Relaxed surfaces of Hf (P6/mmm)

Miller indices refer to the conventional cell with roughly a = 5.0 Å, c = 3.1 Å. A slab's termination, or an adsorbate's site, needn't be the most stable one. Unless it was free, the lattice is the bulk crystal's, which may come from another functional.

A (10-11) slab (Hf12), relaxed in r2SCAN:
12
Lattice="4.9737 0 0 2.4868 5.3005 0 0 0 23.3675" pbc="T T F"
Hf 4.974 5 7.526
Hf 4.974 1.822 8.036
Hf 2.487 3.864 8.324
Hf 2.487 1.514 10.016
Hf 4.974 3.595 10.411
Hf 4.974 0.377 10.841
Hf 2.487 3.324 12.527
Hf 2.487 0.106 12.956
Hf 4.974 2.187 13.351
Hf 2.487 5.137 15.044
Hf 2.487 1.879 15.331
Hf 4.974 4.002 15.841

A (10-11) slab with H added as an adsorbate (HHf36), relaxed in r2SCAN with the first 18 atoms held:
37
Lattice="7.4605 5.3005 0 -7.4605 5.3005 0 0 0 23.3675" pbc="T T F"
Hf -4.974 5 6.276
Hf 0 5 6.276
Hf 4.974 5 6.276
Hf 0 1.822 6.786
Hf -2.487 7.122 6.786
Hf 2.487 7.122 6.786
Hf -2.487 3.864 7.074
Hf 2.487 3.864 7.074
Hf 0 9.165 7.074
Hf -4.974 6.815 8.766
Hf 0 6.815 8.766
Hf 4.974 6.815 8.766
Hf -4.974 3.595 9.161
Hf 0 3.595 9.161
Hf 4.974 3.595 9.161
Hf 0 0.377 9.591
Hf -2.487 5.677 9.591
Hf 2.487 5.677 9.591
Hf -2.488 3.321 11.279
Hf 2.49 3.324 11.275
Hf 0.004 8.616 11.276
Hf -4.969 5.407 11.706
Hf -0.012 5.402 11.698
Hf 4.972 5.396 11.706
Hf -0.001 2.186 12.093
Hf -2.475 7.478 12.097
Hf 2.494 7.477 12.098
Hf -2.482 5.131 13.799
Hf 2.497 5.146 13.827
Hf -0.001 10.439 13.788
Hf -2.502 1.852 14.11
Hf 2.498 1.89 14.068
Hf 0.036 7.154 14.072
Hf -4.975 4.01 14.581
Hf 0.003 3.973 14.591
Hf 4.974 3.987 14.583
H 3.972 5.658 15.233

A (10-11) slab with H added as an adsorbate (HHf36), relaxed in r2SCAN with the first 18 atoms held:
37
Lattice="7.4605 5.3005 0 -7.4605 5.3005 0 0 0 23.3675" pbc="T T F"
Hf -4.974 5 6.276
Hf 0 5 6.276
Hf 4.974 5 6.276
Hf 0 1.822 6.786
Hf -2.487 7.122 6.786
Hf 2.487 7.122 6.786
Hf -2.487 3.864 7.074
Hf 2.487 3.864 7.074
Hf 0 9.165 7.074
Hf -4.974 6.815 8.766
Hf 0 6.815 8.766
Hf 4.974 6.815 8.766
Hf -4.974 3.595 9.161
Hf 0 3.595 9.161
Hf 4.974 3.595 9.161
Hf 0 0.377 9.591
Hf -2.487 5.677 9.591
Hf 2.487 5.677 9.591
Hf -2.474 3.32 11.278
Hf 2.487 3.313 11.275
Hf -0.013 8.621 11.278
Hf -4.974 5.396 11.701
Hf 0.004 5.404 11.702
Hf 4.969 5.404 11.702
Hf 0.006 2.173 12.105
Hf -2.493 7.474 12.105
Hf 2.487 7.519 12.075
Hf -2.496 5.131 13.786
Hf 2.487 5.12 13.754
Hf 0.01 10.431 13.786
Hf 2.487 1.848 14.09
Hf -2.502 1.86 14.086
Hf 0.015 7.16 14.086
Hf -4.974 3.985 14.604
Hf -0.003 3.962 14.573
Hf 4.977 3.962 14.573
H 2.487 3.655 15.195

A (10-11) slab with OH added as an adsorbate (HHf36O), relaxed in r2SCAN with the first 18 atoms held:
38
Lattice="7.4605 5.3005 0 -7.4605 5.3005 0 0 0 23.3675" pbc="T T F"
Hf -4.974 5 6.276
Hf 0 5 6.276
Hf 4.974 5 6.276
Hf 0 1.822 6.786
Hf -2.487 7.122 6.786
Hf 2.487 7.122 6.786
Hf -2.487 3.864 7.074
Hf 2.487 3.864 7.074
Hf 0 9.165 7.074
Hf -4.974 6.815 8.766
Hf 0 6.815 8.766
Hf 4.974 6.815 8.766
Hf -4.974 3.595 9.161
Hf 0 3.595 9.161
Hf 4.974 3.595 9.161
Hf 0 0.377 9.591
Hf -2.487 5.677 9.591
Hf 2.487 5.677 9.591
Hf -2.493 3.329 11.281
Hf 2.485 3.328 11.276
Hf 0.012 8.611 11.265
Hf -4.97 5.412 11.699
Hf -0.007 5.401 11.694
Hf 4.969 5.389 11.734
Hf -0.008 2.186 12.093
Hf -2.475 7.478 12.09
Hf 2.496 7.47 12.114
Hf 0.02 10.43 13.74
Hf -2.475 5.144 13.814
Hf 2.472 5.131 13.829
Hf -2.5 1.895 14.122
Hf 2.506 1.885 14.073
Hf 0.044 7.149 14.066
Hf 4.983 3.922 14.621
Hf -4.973 4.02 14.571
Hf 0.011 3.976 14.585
O 4.04 5.673 15.476
H 3.645 5.806 16.345

A (10-11) slab with OH added as an adsorbate (HHf36O), relaxed in r2SCAN with the first 18 atoms held:
38
Lattice="7.4605 5.3005 0 -7.4605 5.3005 0 0 0 23.3675" pbc="T T F"
Hf -4.974 5 6.276
Hf 0 5 6.276
Hf 4.974 5 6.276
Hf 0 1.822 6.786
Hf -2.487 7.122 6.786
Hf 2.487 7.122 6.786
Hf -2.487 3.864 7.074
Hf 2.487 3.864 7.074
Hf 0 9.165 7.074
Hf -4.974 6.815 8.766
Hf 0 6.815 8.766
Hf 4.974 6.815 8.766
Hf -4.974 3.595 9.161
Hf 0 3.595 9.161
Hf 4.974 3.595 9.161
Hf 0 0.377 9.591
Hf -2.487 5.677 9.591
Hf 2.487 5.677 9.591
Hf -2.492 3.313 11.267
Hf 2.492 3.313 11.267
Hf 0 8.625 11.282
Hf -4.977 5.41 11.691
Hf 0 5.395 11.746
Hf 4.977 5.41 11.691
Hf 0 2.182 12.088
Hf -2.485 7.474 12.11
Hf 2.485 7.474 12.11
Hf -2.551 5.085 13.745
Hf 2.551 5.085 13.745
Hf 0 10.452 13.807
Hf -2.496 1.865 14.08
Hf 2.496 1.865 14.08
Hf 0 7.257 14.125
Hf -4.983 3.992 14.57
Hf 0 3.972 14.608
Hf 4.983 3.992 14.57
O 0 5.762 15.711
H 0 5.925 16.661

A (20-21) slab (Hf15), relaxed in r2SCAN:
15
Lattice="4.9737 0 0 2.4868 7.5314 0 0 0 22.6556" pbc="T T F"
Hf 2.487 7.507 7.543
Hf 2.487 2.771 7.998
Hf 4.974 5.057 7.982
Hf 4.974 2.205 9.401
Hf 2.487 0.114 9.46
Hf 2.487 5.554 9.666
Hf 4.974 4.782 11.05
Hf 2.487 2.605 11.328
Hf 4.974 0.428 11.606
Hf 4.974 7.187 12.99
Hf 2.487 5.095 13.196
Hf 4.974 3.004 13.254
Hf 4.974 0.152 14.674
Hf 2.487 2.438 14.657
Hf 4.974 5.234 15.113

A (20-21) slab with H added as an adsorbate (HHf30), relaxed in r2SCAN with the first 16 atoms held:
31
Lattice="2.4868 7.5314 0 -9.9474 0 0 0 0 22.6556" pbc="T T F"
Hf -7.461 7.507 6.293
Hf -2.487 7.507 6.293
Hf -7.461 2.771 6.748
Hf -2.487 2.771 6.748
Hf -4.974 5.057 6.732
Hf 0 5.057 6.732
Hf -7.461 0.114 8.21
Hf -2.487 0.114 8.21
Hf -4.974 2.205 8.151
Hf 0 2.205 8.151
Hf -7.461 5.554 8.416
Hf -2.487 5.554 8.416
Hf -4.974 4.782 9.8
Hf 0 4.782 9.8
Hf -7.461 2.605 10.078
Hf -2.487 2.605 10.078
Hf -4.94 0.437 10.354
Hf -0.021 0.445 10.351
Hf -4.966 7.215 11.674
Hf 0.007 7.173 11.763
Hf -7.474 5.094 11.889
Hf -4.992 3.033 12.047
Hf -0.011 3.006 12.013
Hf -2.512 5.097 11.965
Hf -4.984 0.171 13.406
Hf -7.478 2.432 13.378
Hf -2.495 2.409 13.404
Hf -9.86 0.094 13.493
Hf 0.021 5.228 13.867
Hf -5.13 5.448 13.931
H -6.424 6.59 14.98

A (20-21) slab with H added as an adsorbate (HHf30), relaxed in r2SCAN with the first 16 atoms held:
31
Lattice="2.4868 7.5314 0 -9.9474 0 0 0 0 22.6556" pbc="T T F"
Hf -7.461 7.507 6.293
Hf -2.487 7.507 6.293
Hf -7.461 2.771 6.748
Hf -2.487 2.771 6.748
Hf -4.974 5.057 6.732
Hf 0 5.057 6.732
Hf -7.461 0.114 8.21
Hf -2.487 0.114 8.21
Hf -4.974 2.205 8.151
Hf 0 2.205 8.151
Hf -7.461 5.554 8.416
Hf -2.487 5.554 8.416
Hf -4.974 4.782 9.8
Hf 0 4.782 9.8
Hf -7.461 2.605 10.078
Hf -2.487 2.605 10.078
Hf 0.03 0.445 10.349
Hf -5 0.42 10.366
Hf 0.03 7.204 11.643
Hf -4.973 7.178 11.775
Hf -7.463 5.096 11.923
Hf -4.978 3.017 12.022
Hf -0.014 3.018 12.031
Hf -2.499 5.064 12.017
Hf -0.015 0.14 13.411
Hf -4.939 0.16 13.421
Hf -2.498 2.306 13.352
Hf -7.467 2.442 13.406
Hf 0.006 5.34 13.837
Hf -5.083 5.245 13.9
H -2.101 5.711 13.999

A (20-21) slab with H added as an adsorbate (HHf30), relaxed in r2SCAN with the first 16 atoms held:
31
Lattice="2.4868 7.5314 0 -9.9474 0 0 0 0 22.6556" pbc="T T F"
Hf -7.461 7.507 6.293
Hf -2.487 7.507 6.293
Hf -7.461 2.771 6.748
Hf -2.487 2.771 6.748
Hf -4.974 5.057 6.732
Hf 0 5.057 6.732
Hf -7.461 0.114 8.21
Hf -2.487 0.114 8.21
Hf -4.974 2.205 8.151
Hf 0 2.205 8.151
Hf -7.461 5.554 8.416
Hf -2.487 5.554 8.416
Hf -4.974 4.782 9.8
Hf 0 4.782 9.8
Hf -7.461 2.605 10.078
Hf -2.487 2.605 10.078
Hf -5 0.429 10.353
Hf 0.025 0.434 10.357
Hf -0.002 7.199 11.71
Hf -4.973 7.171 11.783
Hf -7.452 5.102 11.944
Hf -2.496 5.098 11.943
Hf -4.974 3.012 12.015
Hf -0.001 3.014 12.008
Hf -4.959 0.159 13.414
Hf -0.017 0.167 13.418
Hf -7.453 2.446 13.405
Hf -2.496 2.447 13.412
Hf -0.001 5.262 13.846
Hf -4.975 5.25 14.02
H -4.976 5.049 15.892

A (20-21) slab with OH added as an adsorbate (HHf30O), relaxed in r2SCAN with the first 16 atoms held:
32
Lattice="2.4868 7.5314 0 -9.9474 0 0 0 0 22.6556" pbc="T T F"
Hf -7.461 7.507 6.293
Hf -2.487 7.507 6.293
Hf -7.461 2.771 6.748
Hf -2.487 2.771 6.748
Hf -4.974 5.057 6.732
Hf 0 5.057 6.732
Hf -7.461 0.114 8.21
Hf -2.487 0.114 8.21
Hf -4.974 2.205 8.151
Hf 0 2.205 8.151
Hf -7.461 5.554 8.416
Hf -2.487 5.554 8.416
Hf -4.974 4.782 9.8
Hf 0 4.782 9.8
Hf -7.461 2.605 10.078
Hf -2.487 2.605 10.078
Hf 0.014 0.435 10.357
Hf -4.982 0.45 10.364
Hf -0.003 7.19 11.714
Hf -4.961 7.181 11.758
Hf -2.489 5.11 11.88
Hf -4.992 2.996 12.012
Hf -0.005 3.042 12.037
Hf -7.495 5.093 11.961
Hf -2.493 2.42 13.339
Hf -0.014 0.168 13.4
Hf -7.471 2.419 13.415
Hf -4.912 0.09 13.55
Hf -4.996 5.225 13.853
Hf -0.135 5.417 13.993
O -1.449 6.578 15.224
H -1.058 7.148 15.898

A (20-21) slab with OH added as an adsorbate (HHf30O), relaxed in r2SCAN with the first 16 atoms held:
32
Lattice="2.4868 7.5314 0 -9.9474 0 0 0 0 22.6556" pbc="T T F"
Hf -7.461 7.507 6.293
Hf -2.487 7.507 6.293
Hf -7.461 2.771 6.748
Hf -2.487 2.771 6.748
Hf -4.974 5.057 6.732
Hf 0 5.057 6.732
Hf -7.461 0.114 8.21
Hf -2.487 0.114 8.21
Hf -4.974 2.205 8.151
Hf 0 2.205 8.151
Hf -7.461 5.554 8.416
Hf -2.487 5.554 8.416
Hf -4.974 4.782 9.8
Hf 0 4.782 9.8
Hf -7.461 2.605 10.078
Hf -2.487 2.605 10.078
Hf -5.006 0.416 10.357
Hf 0.031 0.427 10.366
Hf -0.001 7.181 11.701
Hf -4.973 7.161 11.807
Hf -4.973 2.995 12.025
Hf -0.003 3.012 12.007
Hf -7.436 5.093 11.954
Hf -2.514 5.083 11.955
Hf -4.948 0.151 13.42
Hf -0.028 0.161 13.426
Hf -7.458 2.421 13.388
Hf -2.492 2.404 13.396
Hf 0.001 5.255 13.843
Hf -4.974 5.219 14.094
O -4.974 5.218 16.012
H -4.97 5.09 16.956

A (10-11) slab (Hf18), relaxed in r2SCAN:
18
Lattice="4.9737 0 0 2.4868 5.3005 0 0 0 28.388" pbc="T T F"
Hf 4.974 5.005 7.51
Hf 4.974 1.826 8.035
Hf 2.487 3.862 8.329
Hf 2.487 1.519 10.003
Hf 4.974 3.592 10.406
Hf 4.974 0.374 10.85
Hf 2.487 3.334 12.52
Hf 2.487 0.096 12.939
Hf 4.974 2.17 13.36
Hf 2.487 5.132 15.028
Hf 2.487 1.905 15.449
Hf 4.974 3.968 15.868
Hf 4.974 1.627 17.538
Hf 2.487 3.709 17.982
Hf 2.487 0.482 18.385
Hf 4.974 3.44 20.059
Hf 4.974 0.175 20.353
Hf 2.487 2.297 20.878

A (20-21) slab (Hf27), relaxed in r2SCAN:
27
Lattice="4.9737 0 0 2.4868 7.5314 0 0 0 29.7224" pbc="T T F"
Hf 2.487 7.413 7.57
Hf 2.487 2.768 7.989
Hf 4.974 5.019 8.019
Hf 4.974 2.188 9.35
Hf 2.487 0.102 9.476
Hf 2.487 5.515 9.746
Hf 4.974 4.701 11.07
Hf 2.487 2.561 11.354
Hf 4.974 0.486 11.628
Hf 4.974 7.222 12.811
Hf 2.487 5.145 13.085
Hf 4.974 3.045 13.383
Hf 2.487 2.228 14.567
Hf 4.974 0.141 14.861
Hf 4.974 5.586 15.155
Hf 2.487 4.769 16.34
Hf 4.974 2.669 16.637
Hf 2.487 0.591 16.911
Hf 2.487 7.328 18.095
Hf 4.974 5.252 18.368
Hf 2.487 3.112 18.652
Hf 4.974 2.299 19.976
Hf 2.487 0.18 20.247
Hf 2.487 5.625 20.372
Hf 2.487 2.795 21.703
Hf 4.974 5.046 21.733
Hf 4.974 0.4 22.152

A (11-20) slab (Hf18), relaxed in r2SCAN:
18
Lattice="3.0891 0 0 0 8.6147 0 0 0 27.4342" pbc="T T F"
Hf 1.545 2.825 7.477
Hf 1.545 5.789 7.477
Hf 0 0 7.777
Hf 0 4.307 9.824
Hf 1.545 1.454 9.994
Hf 1.545 7.161 9.994
Hf 1.545 2.885 12.47
Hf 1.545 5.73 12.47
Hf 0 0 12.561
Hf 0 4.307 14.873
Hf 1.545 1.422 14.964
Hf 1.545 7.192 14.964
Hf 1.545 2.854 17.441
Hf 1.545 5.761 17.441
Hf 0 0 17.61
Hf 0 4.307 19.657
Hf 1.545 1.482 19.957
Hf 1.545 7.133 19.957

A (0001) slab (Hf15), relaxed in r2SCAN with the first 6 atoms held:
15
Lattice="4.9737 0 0 -2.4868 4.3073 0 0 0 28.9008" pbc="T T F"
Hf 2.487 1.436 12.134
Hf 0 2.872 12.134
Hf 0 0 13.678
Hf 2.487 1.436 15.223
Hf 0 2.872 15.223
Hf 0 0 16.767
Hf 0 0 7.668
Hf 2.487 1.436 9.026
Hf 0 2.872 9.026
Hf 0 0 10.587
Hf 2.487 1.436 18.277
Hf 0 2.872 18.277
Hf 0 0 19.903
Hf 2.487 1.436 21.244
Hf 0 2.872 21.244

A (11-21) slab (Hf48), relaxed in r2SCAN:
48
Lattice="5.8549 0 0 0.9655 11.6699 0 0 0 30.497" pbc="T T F"
Hf 5.735 0.083 7.832
Hf 2.901 1.043 8.509
Hf 5.016 3.01 8.491
Hf 3.335 6.89 8.502
Hf 5.565 8.856 8.517
Hf 2.577 9.823 9.427
Hf 2.193 4.052 9.497
Hf 0.837 1.229 10.427
Hf 5.027 5.11 10.371
Hf 1.3 7.079 10.426
Hf 5.521 10.946 10.447
Hf 4.239 8.103 11.267
Hf 3.726 2.318 11.362
Hf 0.812 3.363 12.336
Hf 2.941 5.304 12.334
Hf 1.292 9.192 12.365
Hf 3.403 11.126 12.364
Hf 5.367 0.524 13.332
Hf 5.849 6.364 13.308
Hf 2.442 1.595 14.278
Hf 4.555 3.529 14.287
Hf 2.924 7.431 14.294
Hf 5.026 9.361 14.287
Hf 2.122 10.414 15.243
Hf 1.62 4.6 15.254
Hf 0.335 1.748 16.219
Hf 4.571 5.652 16.21
Hf 0.818 7.582 16.203
Hf 5.042 11.484 16.21
Hf 3.265 2.819 17.165
Hf 3.748 8.65 17.189
Hf 0.34 3.887 18.133
Hf 2.45 5.821 18.132
Hf 6.657 9.709 18.163
Hf 2.93 11.651 18.161
Hf 4.906 1.025 19.135
Hf 5.359 6.91 19.229
Hf 4.076 4.067 20.05
Hf 1.94 2.114 20.07
Hf 2.442 7.935 20.071
Hf 4.57 9.903 20.126
Hf 1.55 10.961 21
Hf 1.165 5.19 21.07
Hf 3.615 0.333 22.006
Hf 5.73 2.3 21.988
Hf 4.032 6.157 21.98
Hf 6.262 8.123 21.995
Hf 2.897 3.26 22.665

A (11-22) slab (Hf30), relaxed in r2SCAN:
30
Lattice="5.8549 0 0 0 8.6147 0 0 0 26.8086" pbc="T T F"
Hf 5.048 2.919 7.562
Hf 5.048 5.696 7.562
Hf 2.157 4.307 7.692
Hf 2.917 1.486 8.779
Hf 2.917 7.129 8.779
Hf 5.816 0 8.876
Hf 3.748 4.307 10.123
Hf 0.828 2.859 10.152
Hf 0.828 5.755 10.152
Hf 1.635 0 11.396
Hf 4.552 1.429 11.427
Hf 4.552 7.185 11.427
Hf 2.45 2.871 12.772
Hf 5.37 4.307 12.775
Hf 2.45 5.744 12.772
Hf 3.262 0 14.034
Hf 0.327 1.436 14.037
Hf 0.327 7.178 14.037
Hf 4.08 2.878 15.382
Hf 1.142 4.307 15.413
Hf 4.08 5.737 15.382
Hf 4.884 0 16.685
Hf 1.949 1.448 16.656
Hf 1.949 7.167 16.656
Hf 2.816 4.307 17.933
Hf 5.714 2.821 18.029
Hf 5.714 5.793 18.029
Hf 0.62 0 19.116
Hf 3.583 1.388 19.247
Hf 3.583 7.226 19.247

A (30-31) slab (Hf60), relaxed in r2SCAN:
60
Lattice="9.9474 0 0 2.4868 10.2193 0 0 0 28.0201" pbc="T T F"
Hf 2.486 9.948 7.886
Hf 10.018 7.822 8.134
Hf 2.499 5.102 8.202
Hf 7.44 5.096 8.177
Hf 4.913 7.8 8.155
Hf 9.946 2.696 8.963
Hf 4.972 2.869 9.012
Hf 7.444 0.655 9.243
Hf 2.5 0.667 9.251
Hf 7.473 7.609 9.58
Hf 2.48 7.564 9.693
Hf 9.928 5.576 10.048
Hf 4.988 5.593 10.112
Hf 2.487 3.608 10.641
Hf 7.456 3.593 10.632
Hf 4.969 0.254 10.735
Hf 9.946 0.264 10.776
Hf 9.895 8.443 11.321
Hf 5.026 8.458 11.316
Hf 4.965 3.034 12.079
Hf 9.951 3.043 12.071
Hf 7.463 6.364 12.097
Hf 2.49 6.334 12.174
Hf 2.497 0.953 12.718
Hf 7.45 0.952 12.721
Hf 7.459 9.2 13.321
Hf 4.979 5.802 13.413
Hf 9.942 5.807 13.414
Hf 2.492 9.171 13.373
Hf 2.469 3.784 14.018
Hf 7.478 3.79 14.002
Hf 4.968 1.772 14.607
Hf 9.953 1.767 14.606
Hf 9.942 8.622 14.648
Hf 4.975 8.594 14.7
Hf 2.497 6.622 15.299
Hf 7.451 6.621 15.302
Hf 7.457 1.241 15.846
Hf 2.484 1.21 15.923
Hf 4.982 4.54 15.941
Hf 9.944 4.531 15.949
Hf 7.408 9.336 16.705
Hf 2.539 9.35 16.699
Hf 9.948 7.31 17.244
Hf 4.978 7.32 17.285
Hf 2.491 3.981 17.388
Hf 7.461 3.966 17.379
Hf 4.96 1.981 17.908
Hf 9.966 1.998 17.972
Hf 7.467 0.01 18.327
Hf 4.961 10.184 18.44
Hf 2.504 6.92 18.777
Hf 7.448 6.907 18.769
Hf 4.975 4.705 19.008
Hf 9.949 4.878 19.057
Hf 2.507 2.478 19.844
Hf 7.449 2.472 19.818
Hf 7.521 9.994 19.865
Hf 12.364 9.972 19.887
Hf 9.948 7.845 20.135

A (21-31) slab (Hf30), relaxed in r2SCAN with the first 12 atoms held:
30
Lattice="5.8549 0 0 1.1471 7.848 0 0 0 29.1624" pbc="T T F"
Hf 4.889 6.581 11.821
Hf 2.445 1.714 12.061
Hf 1.962 5.793 13.021
Hf 5.372 0.926 13.261
Hf 4.075 3.908 13.501
Hf 2.445 0.138 14.461
Hf 1.147 3.12 14.701
Hf 5.704 6.101 14.941
Hf 4.075 2.332 15.901
Hf 2.777 5.313 16.141
Hf 0.332 0.447 16.382
Hf 5.704 4.525 17.342
Hf 5.682 0.067 7.808
Hf 4.536 3.146 7.831
Hf 4.033 6.973 8.649
Hf 1.546 2.158 8.986
Hf 6.256 5.145 9.137
Hf 4.507 1.462 10.115
Hf 3.316 4.434 10.332
Hf 1.985 7.39 10.591
Hf 6.227 3.614 11.562
Hf 4.339 7.507 17.621
Hf 2.06 2.606 18.158
Hf 4.944 1.904 18.832
Hf 1.373 6.737 18.789
Hf 3.675 4.935 19.389
Hf 0.623 4.055 20.333
Hf 1.249 0.969 20.588
Hf 5.137 7.49 20.663
Hf 3.38 2.727 21.189

A (10-12) slab (Hf60), relaxed in r2SCAN:
60
Lattice="4.9737 0 0 0 18.3036 0 0 0 29.5389" pbc="T T F"
Hf 0 0.125 7.711
Hf 0 3.186 7.988
Hf 0 12.472 8.212
Hf 2.487 1.884 8.524
Hf 2.487 11.22 8.594
Hf 2.487 14.234 9.047
Hf 2.487 5.025 9.088
Hf 2.487 8.319 9.402
Hf 2.487 17.499 9.446
Hf 0 6.929 9.915
Hf 0 16.132 9.875
Hf 0 10.169 10.328
Hf 0 1.045 10.434
Hf 0 4.259 10.893
Hf 0 13.44 10.974
Hf 2.487 2.915 11.426
Hf 2.487 12.114 11.415
Hf 2.487 6.161 11.822
Hf 2.487 15.316 11.869
Hf 2.487 9.37 12.295
Hf 2.487 0.211 12.369
Hf 0 8.017 12.8
Hf 0 17.167 12.836
Hf 0 2.091 13.333
Hf 0 11.208 13.315
Hf 0 5.322 13.794
Hf 0 14.481 13.827
Hf 2.487 3.964 14.292
Hf 2.487 13.119 14.302
Hf 2.487 7.179 14.75
Hf 2.487 16.338 14.789
Hf 2.487 1.25 15.247
Hf 2.487 10.398 15.237
Hf 0 9.036 15.712
Hf 0 18.195 15.745
Hf 0 3.123 16.206
Hf 0 12.308 16.224
Hf 0 6.35 16.703
Hf 0 15.5 16.739
Hf 2.487 5.002 17.17
Hf 2.487 14.147 17.244
Hf 2.487 8.201 17.67
Hf 2.487 17.356 17.717
Hf 2.487 2.298 18.113
Hf 2.487 11.403 18.124
Hf 0 0.954 18.646
Hf 0 10.077 18.565
Hf 0 4.168 19.105
Hf 0 13.348 19.211
Hf 0 16.587 19.624
Hf 0 7.385 19.663
Hf 2.487 6.018 20.093
Hf 2.487 15.198 20.136
Hf 2.487 0.188 20.451
Hf 2.487 9.283 20.492
Hf 2.487 12.296 20.945
Hf 2.487 3.329 21.015
Hf 0 11.045 21.327
Hf 0 2.027 21.551
Hf 0 5.088 21.828

A (21-30) slab (Hf30), relaxed in r2SCAN:
30
Lattice="3.0891 0 0 0 13.1591 0 0 0 30.7375" pbc="T T F"
Hf 1.545 12.339 7.644
Hf 0 9.584 8.316
Hf 1.545 6.687 8.518
Hf 1.545 3.708 9.048
Hf 0 0.957 9.743
Hf 1.545 11.355 10.287
Hf 1.545 8.462 10.744
Hf 0 5.605 11.088
Hf 1.545 2.819 11.787
Hf 1.545 0.032 12.465
Hf 0 10.34 12.993
Hf 1.545 7.495 13.438
Hf 1.545 4.709 13.995
Hf 0 1.922 14.613
Hf 1.545 12.234 15.115
Hf 1.545 9.384 15.623
Hf 0 6.537 16.125
Hf 1.545 3.751 16.742
Hf 1.545 0.964 17.3
Hf 0 11.279 17.744
Hf 1.545 8.428 18.273
Hf 1.545 5.641 18.95
Hf 0 2.854 19.65
Hf 1.545 13.156 19.994
Hf 1.545 10.264 20.45
Hf 0 7.502 20.994
Hf 1.545 4.751 21.69
Hf 1.545 1.773 22.219
Hf 0 12.034 22.422
Hf 1.545 9.279 23.094
